Relaxed structures: Li3TlTe3

In Li3TlTe3, one Tl atom in 8 was replaced by Mg, Sn or Pb. All runs used one cell of 56 atoms, in which the atoms and the lattice relaxed.

Mg substituting for Tl in Li3TlTe3 (Pm-3m), 1 in 8, relaxed in PBE:
{"group": "Pm-3m", "cell": {"a": 12.008}, "sites": [["Li", "12i", 0, 0.2466, 0.2466], ["Li", "12j", 0.2493, 0.2493, 0.5], ["Mg", "1a", 0, 0, 0], ["Te", "6e", 0, 0, 0.2448], ["Te", "6f", 0.2498, 0.5, 0.5], ["Te", "12h", 0, 0.2493, 0.5], ["Tl", "1b", 0.5, 0.5, 0.5], ["Tl", "3c", 0, 0.5, 0.5], ["Tl", "3d", 0, 0, 0.5]]}

Sn substituting for Tl in Li3TlTe3 (Pm-3m), 1 in 8, relaxed in PBE:
{"group": "Pm-3m", "cell": {"a": 12.042}, "sites": [["Li", "12i", 0, 0.2491, 0.2491], ["Li", "12j", 0.2499, 0.2499, 0.5], ["Sn", "1a", 0, 0, 0], ["Te", "6e", 0, 0, 0.2424], ["Te", "6f", 0.2498, 0.5, 0.5], ["Te", "12h", 0, 0.2484, 0.5], ["Tl", "1b", 0.5, 0.5, 0.5], ["Tl", "3c", 0, 0.5, 0.5], ["Tl", "3d", 0, 0, 0.5]]}

Pb substituting for Tl in Li3TlTe3 (Pm-3m), 1 in 8, relaxed in PBE:
{"group": "Pm-3m", "cell": {"a": 12.064}, "sites": [["Li", "12i", 0, 0.2498, 0.2498], ["Li", "12j", 0.2496, 0.2496, 0.5], ["Pb", "1a", 0, 0, 0], ["Te", "6e", 0, 0, 0.2518], ["Te", "6f", 0.2491, 0.5, 0.5], ["Te", "12h", 0, 0.2494, 0.5], ["Tl", "1b", 0.5, 0.5, 0.5], ["Tl", "3c", 0, 0.5, 0.5], ["Tl", "3d", 0, 0, 0.5]]}
